Relaxed structures from a DFT study of interstitial Fe in SiGe (F-43m); an ordered alloy

They can include metastable forms, forms that only their symmetry keeps from distorting, and reference structures, such as a clean host or a free molecule. Many lattices were held, and may come from another functional. Learned potentials proposed many of the starting structures, and made any amorphous part.

A supercell with the defect (1 Fe, 108 Ge and 108 Si atoms, charge +1, net moment 3 μB), relaxed in HSE06:
217
Lattice="-0.0001 0 -16.6403 16.6402 0 0.0001 0 -16.6402 0" pbc="T T T"
Ge 16.625 -16.635 -16.625
Ge 2.768 -13.852 -16.626
Ge 13.865 -13.865 -16.638
Ge 11.094 -11.094 -16.638
Ge 2.774 -8.323 -16.638
Ge 8.322 -8.324 -16.635
Ge 11.097 -5.55 -16.635
Ge 5.546 -5.547 -16.635
Ge 2.775 -2.774 -16.637
Ge 8.32 -2.773 -16.635
Ge 5.547 -0.002 -16.638
Ge 11.096 0 -16.638
Si 1.384 -15.251 -15.251
Si 6.935 -15.253 -15.254
Si 12.48 -15.252 -15.252
Si 9.707 -12.48 -15.253
Si 15.253 -12.479 -15.253
Si 1.386 -9.707 -15.252
Si 6.933 -9.71 -15.253
Si 12.481 -9.707 -15.253
Si 4.157 -6.934 -15.252
Si 9.707 -6.935 -15.252
Si 15.253 -6.934 -15.253
Si 1.386 -4.162 -15.254
Si 6.934 -4.16 -15.251
Si 12.483 -4.16 -15.254
Si 4.16 -1.387 -15.252
Si 9.708 -1.384 -15.252
Si 4.16 -12.473 -15.246
Si 15.245 -1.387 -15.246
Ge 8.321 -16.638 -13.866
Ge 5.547 -13.867 -13.869
Ge 11.093 -13.866 -13.866
Ge 16.638 -13.865 -13.865
Ge 2.772 -11.089 -13.862
Ge 8.321 -11.095 -13.868
Ge 13.867 -11.093 -13.866
Ge -0.001 -8.32 -13.866
Ge 5.546 -8.322 -13.869
Ge 11.095 -8.322 -13.867
Ge 2.771 -5.548 -13.866
Ge 8.321 -5.549 -13.867
Ge 13.868 -5.548 -13.868
Ge -0.001 -2.774 -13.869
Ge 5.547 -2.774 -13.868
Ge 11.095 -2.773 -13.869
Ge 2.772 0.001 -13.868
Ge 13.861 0.001 -13.861
Si 4.158 -15.251 -12.484
Si 9.707 -15.252 -12.48
Si 15.251 -15.252 -12.48
Si 1.385 -12.478 -12.48
Si 6.933 -12.48 -12.483
Si 12.48 -12.48 -12.481
Si 4.159 -9.704 -12.478
Si 9.708 -9.709 -12.482
Si 15.253 -9.707 -12.481
Si 1.385 -6.934 -12.48
Si 6.935 -6.938 -12.484
Si 12.482 -6.935 -12.482
Si 4.16 -4.161 -12.483
Si 9.712 -4.162 -12.485
Si 15.252 -4.16 -12.484
Si 1.384 -1.385 -12.484
Si 6.934 -1.387 -12.483
Si 12.477 -1.387 -12.478
Ge 5.547 -16.638 -11.103
Ge 11.092 -16.638 -11.092
Ge 2.773 -13.865 -11.096
Ge 8.322 -13.861 -11.098
Ge 13.866 -13.865 -11.094
Ge -0.002 -11.093 -11.094
Ge 5.546 -11.095 -11.096
Ge 11.095 -11.094 -11.095
Ge 2.771 -8.319 -11.092
Ge 8.321 -8.324 -11.097
Ge 13.867 -8.322 -11.095
Ge 5.546 -5.552 -11.102
Ge 11.098 -5.547 -11.097
Ge 16.634 -5.549 -11.098
Ge 2.771 -2.773 -11.103
Ge 8.326 -2.773 -11.103
Ge 13.869 -2.772 -11.096
Ge 16.638 0.001 -11.096
Si 12.48 -15.252 -9.707
Si 1.381 -15.248 -9.715
Si 6.924 -15.242 -9.718
Si 4.157 -12.478 -9.708
Si 9.707 -12.479 -9.707
Si 15.252 -12.479 -9.708
Si 1.385 -9.707 -9.707
Si 6.935 -9.711 -9.711
Si 12.482 -9.709 -9.708
Si 4.164 -6.935 -9.709
Si 9.717 -6.943 -9.716
Si 15.252 -6.934 -9.707
Si 1.374 -4.15 -9.719
Si 6.953 -4.179 -9.725
Si 12.485 -4.162 -9.711
Si 4.147 -1.374 -9.721
Si 9.708 -1.391 -9.708
Si 15.252 -1.384 -9.708
Ge 5.551 -2.779 -8.379
Ge 2.767 -16.634 -8.331
Ge 8.337 -16.607 -8.339
Ge 13.865 -16.638 -8.322
Ge -0.002 -13.865 -8.322
Ge 5.545 -13.862 -8.32
Ge 11.096 -13.863 -8.322
Ge 2.771 -11.092 -8.322
Ge 8.321 -11.094 -8.321
Ge 13.867 -11.095 -8.321
Ge 5.546 -8.329 -8.325
Ge 11.098 -8.325 -8.321
Ge 16.634 -8.324 -8.322
Ge 2.736 -5.566 -8.34
Ge 8.333 -5.559 -8.332
Ge 13.868 -5.548 -8.321
Ge 11.103 -2.773 -8.326
Ge 16.636 -2.772 -8.319
Si 6.953 -6.951 -6.952
Si 4.159 -4.197 -6.972
Si 9.725 -4.179 -6.952
Si 6.964 -1.385 -6.967
Si 4.151 -15.253 -6.944
Si 15.254 -15.253 -6.936
Si 9.716 -15.243 -6.924
Si 1.385 -12.48 -6.936
Si 6.933 -12.479 -6.934
Si 12.482 -12.48 -6.933
Si 4.16 -9.71 -6.934
Si 9.712 -9.711 -6.935
Si 15.252 -9.71 -6.933
Si 1.374 -6.944 -6.924
Si 12.485 -6.938 -6.935
Si 15.252 -4.16 -6.933
Si 1.389 -1.379 -6.943
Si 12.483 -1.387 -6.934
Ge 5.552 -5.604 -5.551
Ge 8.377 -2.779 -5.55
Ge 5.53 -16.621 -5.529
Ge 11.102 -16.638 -5.547
Ge 2.775 -13.863 -5.548
Ge 8.319 -13.863 -5.546
Ge 13.869 -13.867 -5.547
Ge -0.001 -11.095 -5.547
Ge 5.547 -11.094 -5.547
Ge 11.096 -11.096 -5.546
Ge 2.771 -8.329 -5.547
Ge 8.326 -8.33 -5.546
Ge 13.869 -8.322 -5.546
Ge 11.103 -5.552 -5.546
Ge 16.637 -5.545 -5.545
Ge 2.763 -2.755 -5.529
Fe 5.529 -2.764 -5.529
Ge 13.868 -2.773 -5.547
Ge 16.638 -0.002 -5.548
Si 6.945 -15.254 -4.151
Si 12.484 -15.251 -4.159
Si 1.365 -15.232 -4.17
Si 4.16 -12.479 -4.16
Si 9.708 -12.479 -4.157
Si 15.247 -12.473 -4.161
Si 1.384 -9.71 -4.159
Si 6.935 -9.71 -4.16
Si 12.479 -9.705 -4.16
Si 9.71 -6.937 -4.164
Si 15.253 -6.934 -4.157
Si 1.39 -4.169 -4.153
Si 6.971 -4.198 -4.159
Si 12.484 -4.161 -4.16
Si 15.252 -1.387 -4.16
Si 4.148 -6.948 -4.147
Si 9.721 -1.374 -4.147
Si 4.089 -1.309 -4.086
Ge 8.331 -16.635 -2.768
Ge 5.547 -13.864 -2.775
Ge 11.096 -13.865 -2.773
Ge 16.626 -13.853 -2.768
Ge 2.772 -11.095 -2.772
Ge 8.322 -11.094 -2.771
Ge 13.863 -11.09 -2.771
Ge -0.001 -8.323 -2.773
Ge 5.548 -8.33 -2.771
Ge 11.094 -8.321 -2.77
Ge 2.769 -5.557 -2.768
Ge 13.867 -5.548 -2.771
Ge 5.531 -2.757 -2.757
Ge 11.103 -2.775 -2.771
Ge 16.638 -2.774 -2.776
Ge 13.868 0.001 -2.772
Ge 2.708 -16.577 -2.709
Ge 8.339 -5.567 -2.739
Si 15.25 -15.252 -1.385
Si 4.167 -15.232 -1.366
Si 9.714 -15.249 -1.382
Si 1.385 -12.477 -1.385
Si 6.935 -12.481 -1.386
Si 12.48 -12.479 -1.385
Si 4.159 -9.711 -1.384
Si 9.707 -9.707 -1.385
Si 15.252 -9.707 -1.385
Si 1.383 -6.94 -1.382
Si 6.925 -6.944 -1.375
Si 12.481 -6.934 -1.385
Si 4.152 -4.171 -1.386
Si 9.717 -4.152 -1.376
Si 15.254 -4.162 -1.386
Si 1.364 -1.395 -1.365
Si 6.945 -1.378 -1.386
Si 12.484 -1.385 -1.384
Ge 8.322 -13.866 0.001
Ge -0.002 -11.092 0.002
Ge 5.547 -11.096 0.001
Ge 13.867 -8.321 0.002
Ge -0.001 -5.549 0.001
Ge 13.869 -2.774 0
